Relaxed point defects in AgCuGeSe3 (Cc)

Each is one defect in a periodic cell, named by the atoms that it adds and removes. Nearby atoms may have rearranged, and its site needn't be the most stable one. Unless it was free, the lattice is the bulk crystal's, which may come from another functional.

Cu in place of one Ge atom (Ag8Cu9Ge7Se24, charge -2, atomic moments summing to 0.8 μB), relaxed in r2SCAN:
48
Lattice="-6.1163 -6.0859 6.5711 -6.1163 6.0859 6.5711 -7.9422 -6.0859 -6.6215" pbc="T T T"
Cu -9.258 -5.031 -3.398
Ag -5.714 -2.959 -3.217
Se -10.183 -3.006 -2.692
Se -10.4 -6.971 -2.504
Se -7.006 -5.148 -2.444
Ag -10.641 -3.083 -0.175
Cu -10.574 -7.131 -0.12
Cu -7.018 -0.995 -0.122
Ge -14.019 -5.134 0.068
Ge -6.959 -5.026 0.076
Ag -3.509 -3.038 0.068
Se -8.062 -3.008 0.63
Se -11.558 -9.137 0.715
Se -11.741 -5.236 0.791
Se -11.782 -0.898 0.835
Se -8.305 -6.971 0.859
Se -4.782 -0.876 0.881
Cu -11.804 -5.165 3.206
Ag -8.373 -3.008 3.234
Cu -8.347 0.985 3.161
Cu -15.23 -7.096 3.305
Ag -15.39 -3.123 3.323
Ge -8.217 -7.123 3.394
Ge -11.786 -1.03 3.354
Ge -4.712 -1.02 3.402
Ag -4.744 3.002 3.398
Se -12.789 -3.101 3.928
Se -5.821 -3.023 3.95
Se -9.261 3.027 3.993
Se -13.022 -6.931 4.109
Se -16.622 -5.279 4.144
Se -9.523 -0.854 4.116
Se -6.087 0.883 4.143
Se -9.542 -5.172 4.161
Ge -16.614 -5.025 6.527
Ag -13.15 -3.032 6.547
Cu -9.585 -1.002 6.509
Cu -6.093 5.052 6.485
Ag -6.161 -2.98 6.575
Ge -9.521 -5.044 6.684
Se -10.587 -3.029 7.292
Se -7.065 3.024 7.294
Se -14.362 -5.209 7.353
Se -7.265 -5.231 7.397
Se -10.822 0.859 7.409
Se -7.372 -0.874 7.501
Cu -10.891 1.042 9.822
Se -12.071 -0.871 10.662

Ge in place of one Se atom (Ag8Cu8Ge9Se23, charge -2), loosely relaxed in r2SCAN:
48
Lattice="-6.1163 -6.0859 6.5711 -6.1163 6.0859 6.5711 -7.9422 -6.0859 -6.6215" pbc="T T T"
Cu -9.265 -5.043 -3.414
Ag -5.708 -3.08 -3.285
Ge -7.083 -5.031 -2.604
Se -10.276 -3.015 -2.64
Se -10.393 -6.911 -2.538
Cu -10.495 -7.103 -0.152
Ge -6.91 -5.025 -0.166
Cu -7.031 -1.022 -0.101
Ag -10.481 -3.055 0.023
Ag -14.074 -9.128 0.053
Ge -13.978 -5.057 0.062
Ag -3.546 -3.052 0.05
Se -11.486 -9.121 0.632
Se -11.711 -5.246 0.744
Se -7.957 -3.058 0.72
Se -8.265 -6.919 0.845
Se -11.759 -0.917 0.846
Se -4.787 -0.889 0.869
Cu -11.837 -5.107 3.127
Cu -8.366 0.992 3.202
Ge -8.231 -7.139 3.322
Ag -8.358 -3.107 3.315
Ag -15.312 -3.032 3.349
Ag -4.905 3.017 3.309
Ge -15.274 -7.12 3.362
Ge -4.74 -1.091 3.416
Ge -11.831 -0.899 3.452
Se -12.745 -3.065 3.916
Se -5.809 -3.098 4.04
Se -9.302 3.041 3.985
Se -13.016 -6.959 4.071
Se -9.614 -5.256 4.096
Se -16.603 -5.194 4.141
Se -9.507 -0.921 4.079
Se -6.109 0.846 4.177
Ag -13.183 -2.992 6.52
Cu -9.658 -0.981 6.469
Cu -6.084 5.077 6.533
Ge -9.564 -5.058 6.637
Ge -16.569 -5.085 6.667
Se -10.605 -3.032 7.258
Se -7.081 3.042 7.295
Se -14.308 -5.209 7.374
Se -7.317 -5.238 7.411
Se -10.836 0.863 7.421
Se -7.394 -0.883 7.463
Cu -10.918 0.997 9.801
Se -12.116 -0.866 10.708

Ge in place of one Ag atom (Ag7Cu8Ge9Se24, charge +1), loosely relaxed in r2SCAN:
48
Lattice="-6.1163 -6.0859 6.5711 -6.1163 6.0859 6.5711 -7.9422 -6.0859 -6.6215" pbc="T T T"
Cu -9.18 -5.027 -3.444
Ag -5.747 -3.056 -3.318
Se -10.216 -3.044 -2.632
Se -10.369 -6.906 -2.541
Se -6.968 -5.206 -2.44
Cu -10.544 -7.084 -0.161
Ge -13.906 -8.991 -0.089
Cu -7.022 -1.05 -0.122
Ag -10.58 -3.08 -0.013
Ge -14.002 -5.006 0.113
Ge -6.975 -5.046 0.083
Se -11.448 -9.173 0.627
Se -8.023 -3.04 0.696
Se -8.312 -6.982 0.848
Se -11.742 -5.261 0.792
Se -11.786 -0.912 0.844
Se -4.764 -0.894 0.881
Cu -11.847 -5.08 3.173
Cu -8.329 1.015 3.182
Ag -8.317 -3.093 3.33
Ag -15.379 -3.044 3.271
Ag -4.837 2.987 3.344
Ge -15.273 -7.115 3.374
Ge -8.251 -7.146 3.366
Ge -11.75 -1.053 3.361
Ge -4.689 -0.98 3.392
Se -12.818 -3.058 3.946
Se -5.722 -3.105 3.945
Se -9.316 3.024 3.976
Se -13.01 -6.964 4.066
Se -9.601 -5.222 4.149
Se -9.485 -0.885 4.054
Se -16.596 -5.205 4.169
Se -6.102 0.866 4.206
Cu -9.788 -1.059 6.385
Cu -6.074 5.122 6.464
Ge -16.503 -5.142 6.635
Ge -9.543 -5.046 6.642
Ag -13.169 -3.026 6.562
Ag -9.633 3.027 6.62
Se -7.23 -5.139 7.342
Se -10.62 -3.068 7.286
Se -7.07 3.123 7.27
Se -14.26 -5.245 7.376
Se -10.839 0.844 7.367
Se -7.623 -0.632 7.576
Cu -10.899 0.915 9.758
Se -12.108 -0.9 10.657

Ge in place of one Cu atom (Ag8Cu7Ge9Se24, charge +3), relaxed in r2SCAN:
48
Lattice="-6.1163 -6.0859 6.5711 -6.1163 6.0859 6.5711 -7.9422 -6.0859 -6.6215" pbc="T T T"
Ge -9.267 -5.06 -3.422
Se -10.237 -3.001 -2.576
Se -10.419 -7.004 -2.488
Se -6.972 -5.187 -2.472
Cu -10.494 -7.092 -0.087
Cu -7.037 -1.01 -0.116
Ag -14.039 -9.072 0.028
Ag -3.514 -3.045 0
Ge -13.968 -5.061 0.055
Ag -10.524 -3.082 0.124
Ge -6.988 -5.013 0.235
Se -11.488 -9.118 0.608
Se -11.725 -5.253 0.777
Se -8.005 -2.984 0.762
Se -11.783 -0.898 0.795
Se -4.785 -0.924 0.844
Se -8.279 -6.983 0.899
Ag -11.835 -9.133 3.233
Cu -11.834 -5.093 3.164
Cu -8.336 1.003 3.161
Ge -15.188 -7.034 3.272
Ag -15.367 -3.126 3.275
Ge -11.756 -1.118 3.278
Ge -4.826 -1.007 3.333
Ag -4.883 3.015 3.301
Ge -8.262 -7.141 3.406
Ag -8.324 -2.992 3.407
Se -12.822 -3.079 3.959
Se -5.75 -3.051 4.011
Se -9.323 3.01 3.963
Se -12.976 -6.972 4.079
Se -16.652 -5.256 4.111
Se -9.55 -0.817 4.095
Se -9.589 -5.187 4.155
Se -6.113 0.894 4.165
Cu -9.683 -0.978 6.469
Cu -6.083 5 6.489
Ge -16.534 -5.052 6.639
Ge -9.659 -5.038 6.636
Ag -13.156 -3.015 6.574
Se -7.273 -5.244 7.326
Se -10.605 -3.001 7.284
Se -7.102 3.016 7.279
Se -14.291 -5.207 7.354
Se -7.415 -0.881 7.418
Se -10.824 0.894 7.382
Cu -10.954 1.006 9.766
Se -12.117 -0.861 10.697

Ge in place of one Cu atom (Ag8Cu7Ge9Se24, charge +1), relaxed in r2SCAN:
48
Lattice="-6.1163 -6.0859 6.5711 -6.1163 6.0859 6.5711 -7.9422 -6.0859 -6.6215" pbc="T T T"
Ge -9.061 -4.857 -3.564
Ag -5.787 -3.077 -3.354
Se -10.442 -6.826 -2.555
Se -10.432 -2.882 -2.594
Se -6.671 -5.259 -2.177
Cu -10.484 -7.073 -0.141
Cu -7.053 -1.014 -0.115
Ag -3.533 -3.063 0.03
Ag -14.069 -9.108 0.051
Ge -13.973 -5.063 0.07
Ag -10.554 -3.031 0.101
Ge -6.8 -5.088 0.267
Se -11.498 -9.097 0.624
Se -7.967 -3.08 0.64
Se -11.724 -5.244 0.759
Se -4.816 -0.921 0.827
Se -8.257 -6.979 0.886
Se -11.824 -0.864 0.913
Cu -11.933 -5.117 3.122
Ag -8.324 -3.141 3.236
Cu -8.365 1.006 3.206
Ag -15.366 -2.945 3.302
Ge -4.791 -1.001 3.342
Ge -8.265 -7.152 3.384
Ge -15.297 -7.037 3.357
Ge -11.645 -1.112 3.448
Se -9.681 -5.23 4.015
Se -12.814 -3.077 3.967
Se -5.775 -3.014 4.023
Se -9.345 3.026 3.98
Se -13.048 -6.995 4.078
Se -9.387 -0.942 4.109
Se -16.592 -5.132 4.187
Se -6.13 0.872 4.175
Ge -9.707 -5.07 6.497
Cu -9.617 -0.979 6.473
Cu -6.095 4.989 6.471
Ag -13.192 -3.06 6.598
Ge -16.567 -5.06 6.694
Se -7.427 -5.258 7.073
Se -10.616 -3.026 7.188
Se -7.098 3.017 7.295
Se -14.319 -5.246 7.402
Se -7.392 -0.884 7.48
Se -10.683 0.845 7.564
Ag -11.158 -3.116 9.72
Cu -10.905 1.022 9.926
Se -12.121 -0.893 10.666

One interstitial Cu atom (Ag16Cu17Ge16Se48, charge +1), relaxed in r2SCAN:
97
Lattice="-14.0586 0 -0.0504 2.6017 12.1718 -6.5837 2.6017 -12.1718 -6.5837" pbc="T T T"
Se -3.014 0.82 -12.366
Se -6.622 -0.896 -12.298
Se 0.369 -0.874 -12.262
Se 4.027 0.843 -12.334
Cu -6.673 -5.087 -10.057
Cu 0.362 -5.017 -9.961
Cu -3.154 1.024 -9.985
Cu 3.879 1.041 -9.955
Ag -3.14 -3.065 -9.885
Ag 3.881 -3.059 -9.856
Ag -6.671 3.009 -9.885
Ge -6.545 -1.011 -9.794
Ge 0.472 -1.01 -9.751
Ag 0.371 3.031 -9.834
Ge -10.064 5.076 -9.818
Ge -3.051 5.064 -9.789
Se -7.6 -3.034 -9.25
Se -4.106 3.063 -9.201
Se 2.93 3.081 -9.17
Se -7.836 -6.94 -9.104
Se -0.802 -6.92 -9.08
Se -4.433 -5.237 -9.109
Se -0.602 -3.001 -9.135
Se -4.295 -0.864 -9.062
Se -7.813 5.237 -9.11
Se -0.798 5.25 -9.08
Se 2.599 -5.193 -8.982
Se 2.725 -0.851 -9.045
Se -7.941 0.869 -9.012
Se -0.91 0.888 -8.992
Se -4.411 6.967 -9.015
Se 2.608 6.972 -9.006
Cu -0.884 -7.228 -6.718
Cu -8.021 -7.139 -6.729
Ag -8.219 -2.996 -6.73
Cu -4.444 -1.091 -6.673
Cu 2.567 -1.061 -6.663
Cu -7.95 5.035 -6.729
Cu -0.918 5.036 -6.704
Cu -4.45 11.114 -6.709
Cu 2.609 11.143 -6.672
Ag -4.461 -9.158 -6.608
Ag 2.574 -9.126 -6.571
Ge -4.422 -5.228 -6.626
Ag -4.45 3.009 -6.589
Ag 2.591 3.071 -6.558
Ag -7.966 9.14 -6.609
Ge -7.858 -11.175 -6.51
Ge -0.826 -11.165 -6.451
Ge -11.402 -5.08 -6.528
Ag -1.023 -3.008 -6.501
Ge -7.852 1.007 -6.512
Ge -0.795 1.037 -6.498
Ge -11.386 7.085 -6.544
Ge -4.352 7.08 -6.503
Ag -0.945 9.116 -6.324
Se -5.488 -3.176 -6.027
Se -8.935 -9.184 -5.915
Se -1.92 -9.182 -5.868
Se 1.575 -3.085 -5.885
Se -8.909 3.01 -5.923
Se -1.889 3.015 -5.902
Se -5.406 9.082 -5.91
Se 1.64 9.105 -5.891
Se -2.153 -5.31 -5.846
Se -9.149 -5.242 -5.805
Se -5.606 0.809 -5.785
Se 1.442 0.855 -5.764
Se -9.134 6.928 -5.844
Se -2.116 6.884 -5.757
Se -5.781 -7.051 -5.734
Se 1.306 -6.986 -5.692
Se -9.258 -0.849 -5.704
Se -5.717 5.169 -5.749
Se 1.296 5.201 -5.699
Se -2.223 -0.835 -5.623
Cu -3.384 -3.254 -4.858
Cu -9.243 -5.043 -3.424
Cu -2.229 -5.041 -3.417
Cu -5.739 1.024 -3.408
Cu 1.309 1.067 -3.385
Ag -5.713 -3.077 -3.315
Ag 1.291 -3.059 -3.266
Ag -9.268 3.03 -3.315
Ag -2.226 3.052 -3.288
Ge -5.634 5.041 -3.251
Ge -9.142 -1.012 -3.206
Ge -12.686 5.086 -3.236
Ge -2.067 -0.9 -3.129
Se -10.212 -3.011 -2.633
Se -6.703 3.056 -2.628
Se 0.323 3.082 -2.595
Se -3.103 -2.944 -2.493
Se -6.881 -0.875 -2.503
Se 0.187 -0.822 -2.454
Se -10.516 0.883 -2.429
Se -3.511 0.933 -2.375

One Cu vacancy (Ag16Cu15Ge16Se48, charge -1), relaxed in r2SCAN:
95
Lattice="-14.0586 0 -0.0504 2.6017 12.1718 -6.5837 2.6017 -12.1718 -6.5837" pbc="T T T"
Se -3.005 0.843 -12.374
Se -6.641 -0.876 -12.282
Se 0.395 -0.886 -12.285
Se 3.974 0.822 -12.245
Cu -6.649 -5.037 -10.005
Cu 0.396 -5.048 -9.983
Cu -3.128 1.047 -9.989
Ag -3.126 -3.075 -9.88
Ag -6.727 2.962 -9.861
Ag 3.836 -2.911 -9.787
Ge -6.541 -0.994 -9.756
Ge 0.525 -1.009 -9.763
Ag 0.542 3.019 -9.767
Ge -10.07 5.073 -9.786
Ge -3.02 5.064 -9.791
Se 3.119 2.987 -9.301
Se -7.615 -3.008 -9.221
Se -0.569 -3.008 -9.193
Se -4.122 3.078 -9.217
Se -7.808 -6.938 -9.092
Se -0.774 -6.935 -9.058
Se -4.277 -0.858 -9.081
Se 2.734 -0.662 -9.113
Se -7.807 5.246 -9.094
Se -0.761 5.213 -9.083
Se -4.411 -5.208 -9.006
Se 2.642 -5.166 -8.997
Se -7.973 0.817 -8.985
Se -0.886 0.891 -9.003
Se -4.399 6.962 -9.011
Se 2.621 6.984 -8.974
Cu 2.581 -1.028 -6.766
Ag 2.55 3.06 -6.758
Cu -0.917 -7.155 -6.666
Cu -7.957 -7.146 -6.705
Cu -4.432 -1.046 -6.701
Cu -7.955 5.02 -6.706
Cu -0.911 5.04 -6.697
Cu -4.435 11.127 -6.704
Cu 2.552 11.197 -6.66
Ag -4.423 -9.122 -6.575
Ag -7.965 -3.023 -6.608
Ag -0.905 -3.026 -6.572
Ag -4.433 3.061 -6.598
Ag -7.97 9.161 -6.592
Ag -0.897 9.156 -6.553
Ge -7.863 -11.171 -6.498
Ge -0.789 -11.179 -6.477
Ag 2.535 -9.208 -6.534
Ge -11.37 -5.083 -6.531
Ge -4.327 -5.083 -6.495
Ge -7.82 0.998 -6.535
Ge -0.806 1.005 -6.501
Ge -11.367 7.107 -6.513
Ge -4.326 7.084 -6.501
Se -8.931 -9.172 -5.905
Se -1.879 -9.188 -5.867
Se -5.395 -3.081 -5.907
Se 1.661 -3.059 -5.896
Se -8.932 2.98 -5.943
Se -1.876 3.003 -5.895
Se -5.395 9.085 -5.918
Se -9.116 -5.24 -5.81
Se -2.074 -5.24 -5.783
Se -5.581 0.849 -5.785
Se 1.442 0.865 -5.775
Se -9.111 6.929 -5.807
Se -2.073 6.933 -5.784
Se 1.657 9.116 -5.847
Se -5.712 -6.976 -5.718
Se 1.329 -6.971 -5.683
Se -9.236 -0.874 -5.744
Se -2.189 -0.885 -5.705
Se -5.712 5.196 -5.714
Se 1.332 5.184 -5.707
Cu -9.242 -5.045 -3.426
Cu -2.211 -5.05 -3.399
Cu -5.728 1.041 -3.41
Cu 1.291 1.056 -3.39
Ag -5.726 -3.062 -3.284
Ag 1.287 -3.049 -3.281
Ag -9.258 3.02 -3.327
Ag -2.214 3.02 -3.271
Ge -9.153 -1.002 -3.239
Ge -2.111 -0.997 -3.193
Ge -12.658 5.089 -3.24
Ge -5.623 5.075 -3.204
Se -10.203 -3.006 -2.628
Se -3.165 -3.005 -2.598
Se -6.693 3.077 -2.617
Se 0.343 3.091 -2.569
Se -6.903 -0.848 -2.506
Se 0.137 -0.838 -2.467
Se -10.531 0.884 -2.431
Se -3.502 0.882 -2.416

One Ag vacancy (Ag15Cu16Ge16Se48, charge -1), relaxed in r2SCAN:
95
Lattice="-14.0586 0 -0.0504 2.6017 12.1718 -6.5837 2.6017 -12.1718 -6.5837" pbc="T T T"
Se -2.994 0.856 -12.36
Se 4.109 1.033 -12.439
Se -6.61 -0.888 -12.31
Se 0.419 -0.868 -12.279
Cu 3.921 1.062 -10.065
Cu -6.648 -5.055 -10.006
Cu 0.397 -5.059 -9.971
Cu -3.14 1.062 -9.978
Ag -6.668 3.048 -10.044
Ag -3.126 -3.063 -9.865
Ag -10.168 -3.034 -9.887
Ag 0.407 3.023 -9.862
Ge -10.058 5.097 -9.869
Ge -6.543 -0.997 -9.813
Ge 0.489 -0.997 -9.779
Ge -3.034 5.076 -9.789
Se -7.596 -3.003 -9.213
Se -0.563 -3.006 -9.18
Se -4.132 3.089 -9.208
Se 2.966 3.088 -9.181
Se -7.827 -6.928 -9.072
Se -4.293 -0.846 -9.081
Se 2.741 -0.797 -9.068
Se -7.815 5.232 -9.106
Se -0.784 5.233 -9.068
Se -0.763 -6.944 -9.046
Se -4.408 -5.208 -9.002
Se 2.635 -5.19 -8.975
Se -7.917 0.904 -9.041
Se -0.897 0.896 -8.979
Se -4.408 6.971 -9.002
Se 2.619 6.985 -8.986
Cu -7.989 -7.235 -6.666
Cu -4.436 -1.053 -6.698
Cu 2.596 -1.016 -6.679
Cu -7.947 5.038 -6.725
Cu -0.919 5.028 -6.683
Cu -4.422 11.143 -6.7
Ag -4.43 -9.111 -6.579
Cu -0.834 -7.135 -6.631
Ag -7.966 -3.038 -6.601
Ag -0.92 -3.036 -6.556
Ag -4.43 3.062 -6.587
Ag 2.579 3.061 -6.568
Ag -7.948 9.142 -6.602
Ag -0.911 9.152 -6.553
Cu 2.564 11.212 -6.627
Ge -0.747 -11.157 -6.462
Ge -7.854 -11.131 -6.478
Ge -11.376 -5.121 -6.509
Ge -4.332 -5.097 -6.493
Ge -7.846 1.006 -6.53
Ge -0.813 1.01 -6.468
Ge -11.367 7.105 -6.524
Ge -4.325 7.093 -6.492
Se -9.111 -9.237 -6.051
Se -1.87 -9.171 -5.899
Se -5.393 -3.089 -5.905
Se 1.649 -3.085 -5.894
Se -8.906 3.004 -5.917
Se -1.879 3.006 -5.853
Se -5.382 9.1 -5.903
Se 1.652 9.126 -5.875
Se -9.109 -5.259 -5.816
Se -2.076 -5.258 -5.77
Se -5.598 0.847 -5.795
Se -9.113 6.928 -5.805
Se -2.075 6.931 -5.775
Se 1.413 -7.08 -5.715
Se -5.735 -6.986 -5.71
Se -9.221 -0.882 -5.727
Se -2.197 -0.885 -5.694
Se 1.427 0.857 -5.713
Se -5.711 5.206 -5.708
Se 1.316 5.207 -5.682
Cu -9.243 -5.052 -3.434
Cu -2.223 -5.033 -3.391
Cu -5.73 1.046 -3.411
Ag -5.739 -3.059 -3.287
Ag 1.285 -3.035 -3.279
Cu 1.227 1.148 -3.321
Ag -9.281 3.029 -3.298
Ge -9.158 -0.99 -3.21
Ge -2.115 -0.987 -3.177
Ag -2.099 3.023 -3.211
Ge -12.682 5.046 -3.204
Ge -5.613 5.076 -3.192
Se -10.201 -3.011 -2.636
Se -3.18 -2.994 -2.592
Se -6.701 3.082 -2.62
Se -6.9 -0.843 -2.499
Se 0.132 -0.83 -2.457
Se -10.545 0.883 -2.409
Se -3.497 0.901 -2.401
Se 0.363 3.128 -2.343
